Relaxed surfaces of Sc4Ga3Si (Pmm2)

Miller indices refer to the conventional cell with roughly a = 3.8 Å, b = 4.1 Å, c = 10.2 Å. A slab's termination, or an adsorbate's site, needn't be the most stable one. Unless it was free, the lattice is the bulk crystal's, which may come from another functional.

A (001) slab (6 Ga, 8 Sc and 2 Si atoms, net moment 1.2 μB), relaxed in r2SCAN with the first 8 atoms held:
16
Lattice="3.8056 0 0 0 4.0462 0 0 0 32.8197" pbc="T T F"
Sc 0 0 12.502
Si 1.903 2.023 13.095
Ga 0 2.023 14.702
Sc 1.903 0 15.263
Sc 0 2.023 17.556
Ga 1.903 0 18.126
Ga 0 0 19.778
Sc 1.903 2.023 20.382
Sc 0 2.023 7.56
Ga 1.903 0 7.951
Ga 0 0 9.653
Sc 1.903 2.023 10.286
Sc 0 0 22.598
Si 1.903 2.023 23.226
Ga 0 2.023 24.884
Sc 1.903 0 25.234

A (001) slab (6 Ga, 8 Sc and 2 Si atoms, net moment 0.9 μB), relaxed in r2SCAN with the first 8 atoms held:
16
Lattice="3.8056 0 0 0 4.0462 0 0 0 32.8868" pbc="T T F"
Sc 0 2.023 12.505
Ga 1.903 0 13.074
Ga 0 0 14.726
Sc 1.903 2.023 15.33
Sc 0 0 17.556
Si 1.903 2.023 18.15
Ga 0 2.023 19.757
Sc 1.903 0 20.318
Sc 0 0 7.573
Si 1.903 2.023 7.979
Ga 0 2.023 9.638
Sc 1.903 0 10.228
Sc 0 2.023 22.598
Ga 1.903 0 23.202
Ga 0 0 24.908
Sc 1.903 2.023 25.307

A (111) slab (12 Ga, 16 Sc and 4 Si atoms, net moment 0.6 μB), relaxed in r2SCAN with the first 16 atoms held:
32
Lattice="5.5546 0 0 2.6073 10.4797 0 0 0 23.8318" pbc="T T F"
Ga 4.421 1.015 10.123
Ga 2.947 6.277 10.129
Sc 1.644 1.556 10.272
Sc 5.725 6.859 10.289
Sc 4.421 3.768 10.878
Sc 2.947 9.006 10.878
Ga 1.644 4.317 11.029
Si 5.725 9.579 11.035
Ga 1.814 0.282 12.797
Ga 5.895 5.544 12.803
Sc 4.591 0.823 12.945
Sc 3.117 6.126 12.963
Sc 1.814 3.034 13.552
Sc 5.895 8.273 13.551
Ga 4.591 3.584 13.703
Si 3.117 8.845 13.708
Ga 1.648 1.717 7.435
Ga 5.698 7.021 7.444
Sc 4.343 2.305 7.685
Sc 2.856 7.608 7.718
Sc 1.451 4.503 8.214
Ga 4.248 5.105 8.223
Sc 5.557 9.73 8.254
Si 2.797 10.374 8.311
Sc 2.025 0.074 15.615
Ga 3.301 4.763 15.611
Sc 6.091 5.4 15.605
Ga 7.391 9.976 15.577
Sc 4.699 2.296 16.135
Sc 3.25 7.552 16.098
Si 5.931 8.111 16.331
Ga 1.854 2.837 16.379

A (110) slab (12 Ga, 16 Sc and 4 Si atoms, net moment 2.1 μB), relaxed in r2SCAN with the first 16 atoms held:
32
Lattice="5.5546 0 0 0 10.1064 0 0 0 24.6023" pbc="T T F"
Si 3.117 0.586 10.222
Ga 0.34 7.269 10.222
Sc 3.117 7.873 10.222
Sc 0.34 10.099 10.222
Ga 1.814 2.193 11.608
Sc 4.591 2.754 11.608
Sc 1.814 5.047 11.608
Ga 4.591 5.617 11.608
Si 0.51 0.586 12.994
Ga 3.287 7.269 12.994
Sc 0.51 7.873 12.994
Sc 3.287 10.099 12.994
Ga 4.761 2.193 14.38
Sc 1.984 2.754 14.38
Sc 4.761 5.047 14.38
Ga 1.984 5.617 14.38
Ga 3.095 7.295 7.444
Si 0.323 0.619 7.501
Sc 0.257 7.968 7.545
Sc 3.006 10.092 7.551
Ga 4.402 2.197 8.724
Ga 1.633 5.64 8.678
Sc 1.613 2.741 8.862
Sc 4.397 5.095 8.858
Sc 3.474 7.827 15.739
Sc 0.683 10.098 15.69
Si 3.446 0.602 15.826
Ga 0.693 7.246 15.92
Sc 4.824 2.779 17.102
Sc 2.082 4.949 17.076
Ga 1.973 2.111 17.157
Ga 4.791 5.598 17.16
